Relaxed surfaces of ScAlO3 (Pnma)

Miller indices refer to the conventional cell with roughly a = 5.2 Å, b = 7.2 Å, c = 4.9 Å. A slab's termination, or an adsorbate's site, needn't be the most stable one. Unless it was free, the lattice is the bulk crystal's, which may come from another functional.

A (100) slab with F added as an adsorbate (16 Al, 1 F, 48 O and 16 Sc atoms, net moment 1 μB), relaxed in r2SCAN with the first 52 atoms held:
81
Lattice="4.9286 7.211 0 -4.9286 7.211 0 0 0 24.7694" pbc="T T F"
O 0.82 3.758 6.378
O -4.109 7.059 6.378
O 0.82 7.059 6.378
O 0.82 10.969 6.378
O -1.92 5.408 6.899
O 3.008 5.408 6.899
Sc 0.165 1.803 6.963
Sc 0.165 9.014 6.963
Al 2.371 3.731 7.33
Al -2.558 7.085 7.33
Al 2.371 7.085 7.33
O -2.808 9.014 7.308
O 2.121 9.014 7.308
Al 2.371 10.942 7.33
Sc 0.038 5.408 7.351
Sc 0.038 12.619 7.351
O -0.975 3.177 8.199
O -0.975 7.64 8.199
O 3.954 7.64 8.199
O -0.975 10.388 8.199
O 1.548 4.045 8.896
O -3.381 6.771 8.896
O 1.548 6.771 8.896
O 1.548 11.256 8.896
Sc -2.306 9.014 9.442
Sc 2.622 9.014 9.442
O -0.613 5.408 9.558
O -0.613 12.619 9.558
Al -0.011 3.65 9.799
Al -0.011 7.166 9.799
Al -0.011 10.861 9.799
Al -0.011 14.377 9.799
O 0.587 1.803 9.959
O 0.587 9.014 9.959
Sc -2.553 5.408 10.269
Sc 2.376 5.408 10.269
O -1.513 3.166 10.835
O -1.513 7.651 10.835
O 3.416 7.651 10.835
O -1.513 10.377 10.835
O 0.952 4.045 11.434
O -3.977 6.771 11.434
O 0.952 6.771 11.434
O 0.952 11.256 11.434
Sc -0.089 1.803 12
Sc -0.089 9.014 12
O -1.877 5.408 12.311
O 3.051 5.408 12.311
Al -2.476 7.256 12.471
Al 2.453 7.256 12.471
Al -2.476 10.772 12.471
Al 2.453 10.772 12.471
O -3.075 9.008 12.718
O 1.854 9.011 12.708
Sc 0.113 5.351 12.806
Sc 0.123 12.598 12.832
O 4.018 7.629 13.344
O -0.878 10.437 13.326
O -0.928 3.159 13.445
O -0.905 7.688 13.381
O 1.488 4.018 14.04
O -3.448 6.783 14.084
O 1.493 11.238 14.084
O 1.597 6.797 14.221
O -0.444 5.475 14.783
Sc 2.511 9.226 14.85
Al 4.787 7.294 14.899
Sc -2.501 8.918 14.944
Al -0.099 10.671 14.921
Al -0.076 7.359 14.952
O -0.406 12.624 15.034
Al -0.036 3.575 15.152
Sc -2.315 5.442 15.341
O 0.581 9.033 15.346
O 0.457 1.737 15.41
Sc 2.487 5.134 15.453
O 3.137 7.426 15.846
O -1.622 7.369 15.927
O -1.61 10.518 15.857
O -1.681 3.538 15.954
F 0.945 4.316 16.535

A (100) slab (16 Al, 48 O and 16 Sc atoms), relaxed in HSE06+D4 with the first 52 atoms held:
80
Lattice="4.9286 7.211 0 -4.9286 7.211 0 0 0 24.7694" pbc="T T F"
O 0.82 3.758 6.378
O -4.109 7.059 6.378
O 0.82 7.059 6.378
O 0.82 10.969 6.378
O -1.92 5.408 6.899
O 3.008 5.408 6.899
Sc 0.165 1.803 6.963
Sc 0.165 9.014 6.963
Al 2.371 3.731 7.33
Al -2.558 7.085 7.33
Al 2.371 7.085 7.33
O -2.808 9.014 7.308
O 2.121 9.014 7.308
Al 2.371 10.942 7.33
Sc 0.038 5.408 7.351
Sc 0.038 12.619 7.351
O -0.975 3.177 8.199
O -0.975 7.64 8.199
O 3.954 7.64 8.199
O -0.975 10.388 8.199
O 1.548 4.045 8.896
O -3.381 6.771 8.896
O 1.548 6.771 8.896
O 1.548 11.256 8.896
Sc -2.306 9.014 9.442
Sc 2.622 9.014 9.442
O -0.613 5.408 9.558
O -0.613 12.619 9.558
Al -0.011 3.65 9.799
Al -0.011 7.166 9.799
Al -0.011 10.861 9.799
Al -0.011 14.377 9.799
O 0.587 1.803 9.959
O 0.587 9.014 9.959
Sc -2.553 5.408 10.269
Sc 2.376 5.408 10.269
O -1.513 3.166 10.835
O -1.513 7.651 10.835
O 3.416 7.651 10.835
O -1.513 10.377 10.835
O 0.952 4.045 11.434
O -3.977 6.771 11.434
O 0.952 6.771 11.434
O 0.952 11.256 11.434
Sc -0.089 1.803 12
Sc -0.089 9.014 12
O -1.877 5.408 12.311
O 3.051 5.408 12.311
Al -2.476 7.256 12.471
Al 2.453 7.256 12.471
Al -2.476 10.772 12.471
Al 2.453 10.772 12.471
O -3.079 9.014 12.709
O 1.849 9.014 12.709
Sc 0.158 5.408 12.806
Sc 0.158 12.619 12.806
O -0.916 3.161 13.353
O -0.916 7.655 13.353
O 4.012 7.655 13.353
O -0.916 10.372 13.353
O 1.483 4.038 14.05
O -3.445 6.779 14.05
O 1.483 6.779 14.05
O 1.483 11.249 14.05
Al -0.096 3.479 14.911
O -0.345 5.408 14.923
Al -0.096 7.338 14.911
Al 4.832 7.338 14.911
Sc -2.43 9.014 14.896
Sc 2.498 9.014 14.896
Al -0.096 10.69 14.911
O -0.345 12.619 14.923
Sc -2.293 5.408 15.248
Sc 2.636 5.408 15.248
O 0.545 1.803 15.338
O 0.545 9.014 15.338
O -1.649 3.459 15.85
O -1.649 7.358 15.85
O 3.279 7.358 15.85
O -1.649 10.67 15.85

A (100) slab with F added as an adsorbate (16 Al, 1 F, 48 O and 16 Sc atoms, net moment 1 μB), relaxed in HSE06+D4 with the first 52 atoms held:
81
Lattice="4.9286 7.211 0 -4.9286 7.211 0 0 0 24.7694" pbc="T T F"
O 0.82 3.758 6.378
O -4.109 7.059 6.378
O 0.82 7.059 6.378
O 0.82 10.969 6.378
O -1.92 5.408 6.899
O 3.008 5.408 6.899
Sc 0.165 1.803 6.963
Sc 0.165 9.014 6.963
Al 2.371 3.731 7.33
Al -2.558 7.085 7.33
Al 2.371 7.085 7.33
O -2.808 9.014 7.308
O 2.121 9.014 7.308
Al 2.371 10.942 7.33
Sc 0.038 5.408 7.351
Sc 0.038 12.619 7.351
O -0.975 3.177 8.199
O -0.975 7.64 8.199
O 3.954 7.64 8.199
O -0.975 10.388 8.199
O 1.548 4.045 8.896
O -3.381 6.771 8.896
O 1.548 6.771 8.896
O 1.548 11.256 8.896
Sc -2.306 9.014 9.442
Sc 2.622 9.014 9.442
O -0.613 5.408 9.558
O -0.613 12.619 9.558
Al -0.011 3.65 9.799
Al -0.011 7.166 9.799
Al -0.011 10.861 9.799
Al -0.011 14.377 9.799
O 0.587 1.803 9.959
O 0.587 9.014 9.959
Sc -2.553 5.408 10.269
Sc 2.376 5.408 10.269
O -1.513 3.166 10.835
O -1.513 7.651 10.835
O 3.416 7.651 10.835
O -1.513 10.377 10.835
O 0.952 4.045 11.434
O -3.977 6.771 11.434
O 0.952 6.771 11.434
O 0.952 11.256 11.434
Sc -0.089 1.803 12
Sc -0.089 9.014 12
O -1.877 5.408 12.311
O 3.051 5.408 12.311
Al -2.476 7.256 12.471
Al 2.453 7.256 12.471
Al -2.476 10.772 12.471
Al 2.453 10.772 12.471
O -3.077 9.007 12.717
O 1.851 9.013 12.701
Sc 0.117 5.354 12.775
Sc 0.12 12.595 12.803
O 4.019 7.637 13.322
O -0.875 10.438 13.296
O -0.936 3.147 13.425
O -0.907 7.696 13.359
O 1.478 4.017 14.006
O -3.451 6.776 14.061
O 1.487 11.24 14.063
O 1.608 6.805 14.202
O -0.433 5.475 14.735
Sc 2.501 9.237 14.815
Al 4.792 7.295 14.861
Al -0.067 7.359 14.913
Sc -2.5 8.908 14.919
Al -0.104 10.67 14.885
O -0.422 12.63 14.982
Al -0.037 3.569 15.113
Sc -2.295 5.439 15.274
O 0.58 9.037 15.307
O 0.464 1.731 15.372
Sc 2.483 5.124 15.386
O 3.141 7.438 15.825
O -1.616 10.517 15.803
O -1.679 3.544 15.906
O -1.616 7.358 15.877
F 0.949 4.32 16.488
